Relaxed structures: Cmcm YGe(111) on R-3m Ba3As2O8(01-15)

2 cells of YGe(111) on 1 of Ba3As2O8(01-15), with [10-1] along [2-1-10]; the film is strained by −0.2% and −2.4% in the plane and +0.6% along its normal. The learned potential PET-MAD placed the film on the substrate, for up to three pairs of terminations. DFT then relaxed up to 6 Å on each side of the interface, with the rest of the substrate held and the rest of the film rigid, and the same atoms of each slab alone.

The interface (12 As, 18 Ba, 20 Ge, 48 O and 20 Y atoms), relaxed in r2SCAN+rVV10:
118
Lattice="5.7519 0 0 -2.8759 10.9032 0 0 0 46.08" pbc="T T F"
O 0.489 1.594 6.774
O 1.396 5.026 6.914
O 4.267 4.905 7.052
O 2.938 9.747 7.414
Ba 2.685 2.91 7.8
As -0.015 5.18 7.805
As 0.115 0.473 7.946
Ba 2.878 6.998 7.963
Ba 0.034 9.496 8.05
O -0.046 6.857 8.256
O 4.377 0.802 8.731
O 1.388 0.635 9.097
O 0.128 4.241 9.217
O 2.894 5.574 10.053
O -1.466 8.677 10.12
O 1.502 8.688 10.083
O 2.883 2.832 10.579
Ba -0.009 2.379 10.979
As 2.886 8.911 11.046
Ba 0.005 6.601 11.107
Ba 2.875 0.056 11.301
As 2.877 4.397 11.257
O 2.851 10.505 11.639
O 1.488 4.592 12.222
O 4.264 4.592 12.222
O 2.876 7.814 12.325
O 0 9.249 13.2
O 1.488 1.567 13.302
O 4.264 1.567 13.302
O 0 6.554 13.893
As 2.876 1.802 14.263
Ba 2.876 6.142 14.288
Ba 2.876 10.428 14.377
Ba 0 3.81 14.466
As 0 8.15 14.49
O 2.876 3.398 14.861
O -1.388 8.385 15.451
O 1.388 8.385 15.451
O 2.876 0.703 15.554
O 0 2.138 16.429
O -1.388 5.36 16.532
O 1.388 5.36 16.532
O 2.876 10.347 17.122
As 0 5.595 17.492
Ba 0 9.935 17.517
Ba 2.876 3.317 17.606
As 0 1.04 17.72
Ba 2.876 7.603 17.695
O 0 7.191 18.09
O 1.388 1.275 18.68
O 4.364 1.275 18.68
O 0 4.496 18.783
O 2.876 5.931 19.658
O -1.488 9.153 19.761
O 1.488 9.153 19.761
O 2.84 3.25 20.345
Ba -0.001 2.817 20.712
As 2.877 9.375 20.717
Ba 2.867 0.46 20.935
As 2.866 4.837 20.942
Ba -0.017 7.118 20.853
O 0.008 0.051 21.335
O 1.49 5.078 21.916
O 4.259 5.059 21.89
O 2.928 8.254 21.972
O 4.234 2.144 22.854
O 0.289 9.688 22.95
O 1.431 2.037 22.983
O -0.234 7.085 23.621
As 2.863 2.33 23.839
Ba 2.91 6.605 23.945
Ba -0.037 4.251 24.14
Ba 2.672 10.889 24.126
As 0.012 8.652 24.253
O 2.832 3.88 24.521
O 3.059 1.18 25.052
O 1.443 8.486 25.177
O -1.248 9.247 25.206
Ge -1.312 6.678 27.017
Ge 0.181 1.547 27.109
Y 3.018 2.066 27.146
Y 1.544 7.561 27.331
Y -1.315 9.743 27.633
Ge 2.947 4.926 27.946
Ge 1.558 10.473 27.994
Y 0.096 4.308 28.075
Ge 3.157 0.832 29.905
Ge 1.711 6.264 29.954
Y -1.163 6.85 30.037
Y 0.289 1.376 30.057
Y 3.196 3.635 30.709
Y 1.803 9.094 30.663
Ge -1.075 9.666 30.758
Ge 0.327 4.168 30.896
Ge 0.479 0.082 32.723
Ge -0.958 5.534 32.723
Y 3.369 0.646 32.876
Y 1.93 6.098 32.876
Y 0.549 2.898 33.505
Y -0.889 8.349 33.505
Ge 3.437 3.459 33.657
Ge 1.999 8.911 33.657
Ge 2.148 4.793 35.538
Ge 0.71 10.245 35.538
Y -0.723 5.355 35.689
Y -2.161 10.806 35.689
Y 3.65 2.151 36.302
Y 2.212 7.603 36.302
Ge 0.774 2.728 36.438
Ge -0.664 8.18 36.438
Ge -0.51 4.003 38.467
Y 2.388 4.671 38.471
Ge -1.948 9.454 38.467
Y 0.95 10.123 38.471
Y 0.918 1.475 39.063
Y -0.52 6.926 39.063
Ge 3.737 2.074 39.303
Ge 2.299 7.526 39.303

The slab of R-3m Ba3As2O8(01-15) alone (12 As, 18 Ba and 48 O atoms), relaxed in r2SCAN+rVV10:
78
Lattice="5.7519 0 0 -2.8759 10.9032 0 0 0 32" pbc="T T F"
O 0.489 1.594 6.778
O 1.396 5.026 6.918
O 4.267 4.905 7.056
O 2.938 9.747 7.417
Ba 2.685 2.91 7.804
As -0.015 5.18 7.809
As 0.115 0.473 7.95
Ba 2.878 6.998 7.967
Ba 0.034 9.496 8.054
O -0.046 6.857 8.26
O 4.377 0.802 8.735
O 1.388 0.635 9.101
O 0.128 4.241 9.221
O 2.894 5.574 10.057
O -1.466 8.677 10.124
O 1.502 8.688 10.087
O 2.883 2.832 10.583
Ba -0.009 2.379 10.982
Ba 0.005 6.601 11.111
As 2.886 8.911 11.05
Ba 2.875 0.056 11.305
As 2.877 4.397 11.26
O 2.851 10.505 11.643
O 1.488 4.592 12.226
O 4.264 4.592 12.226
O 2.876 7.814 12.328
O 0 9.249 13.204
O 1.488 1.567 13.306
O 4.264 1.567 13.306
O 0 6.554 13.896
As 2.876 1.802 14.267
Ba 2.876 6.142 14.292
Ba 2.876 10.428 14.381
Ba 0 3.81 14.469
As 0 8.15 14.494
O 2.876 3.398 14.865
O -1.388 8.385 15.455
O 1.388 8.385 15.455
O 2.876 0.703 15.557
O 0 2.138 16.433
O -1.388 5.36 16.535
O 1.388 5.36 16.535
O 2.876 10.347 17.125
As 0 5.595 17.496
Ba 0 9.935 17.521
Ba 2.876 3.317 17.61
As 0 1.04 17.723
Ba 2.876 7.603 17.698
O 0 7.191 18.094
O 1.388 1.275 18.684
O 4.364 1.275 18.684
O 0 4.496 18.786
O 2.876 5.931 19.662
O -1.488 9.153 19.764
O 1.488 9.153 19.764
O 2.895 3.241 20.346
Ba -0.001 2.788 20.682
As 2.875 9.349 20.724
As 2.866 4.833 20.938
Ba -0.005 7.139 20.874
Ba 2.884 0.465 21.003
O 5.747 0.009 21.401
O 1.47 5.066 21.869
O 4.249 5.053 21.9
O 2.855 8.175 21.931
O -0.124 9.494 22.764
O 1.483 2.196 22.887
O 4.249 2.044 23.234
O 0.042 6.88 23.727
Ba -0.036 4.238 23.941
As 2.762 2.358 24.028
Ba 2.873 6.742 24.017
As 0.011 8.557 24.177
Ba -2.692 10.826 24.164
O 2.805 3.985 24.563
O 1.477 8.833 24.933
O -1.4 8.717 25.065
O 2.406 1.239 25.204

The strained slab of Cmcm YGe(111) alone (20 Ge and 20 Y atoms), relaxed in r2SCAN+rVV10:
40
Lattice="5.7519 0 0 -2.8759 10.9032 0 0 0 25.6" pbc="T T F"
Ge 0.165 1.425 6.666
Ge -1.273 6.877 6.666
Y 3.01 2.051 6.932
Y 1.572 7.503 6.932
Y 0.097 4.309 7.533
Ge 2.985 4.969 7.479
Y -1.341 9.761 7.532
Ge 1.547 10.421 7.479
Ge 3.145 0.82 9.556
Ge 1.707 6.271 9.556
Y 0.273 1.379 9.662
Y -1.165 6.831 9.662
Y 3.208 3.639 10.284
Y 1.77 9.09 10.284
Ge 0.337 4.184 10.446
Ge -1.101 9.635 10.446
Ge 0.478 0.068 12.331
Ge -0.96 5.519 12.331
Y 3.367 0.632 12.484
Y 1.929 6.083 12.484
Y 0.547 2.884 13.113
Y -0.891 8.335 13.113
Ge 3.436 3.445 13.264
Ge 1.998 8.896 13.264
Ge 2.147 4.779 15.146
Ge 0.709 10.23 15.146
Y -0.724 5.34 15.297
Y -2.162 10.792 15.297
Y 3.648 2.137 15.91
Y 2.21 7.588 15.91
Ge 0.773 2.714 16.046
Ge -0.665 8.165 16.046
Ge -0.512 3.989 18.075
Y 2.387 4.657 18.079
Ge -1.95 9.44 18.075
Y 0.949 10.108 18.079
Y 0.916 1.46 18.671
Y -0.521 6.912 18.671
Ge 3.735 2.06 18.911
Ge 2.297 7.511 18.911
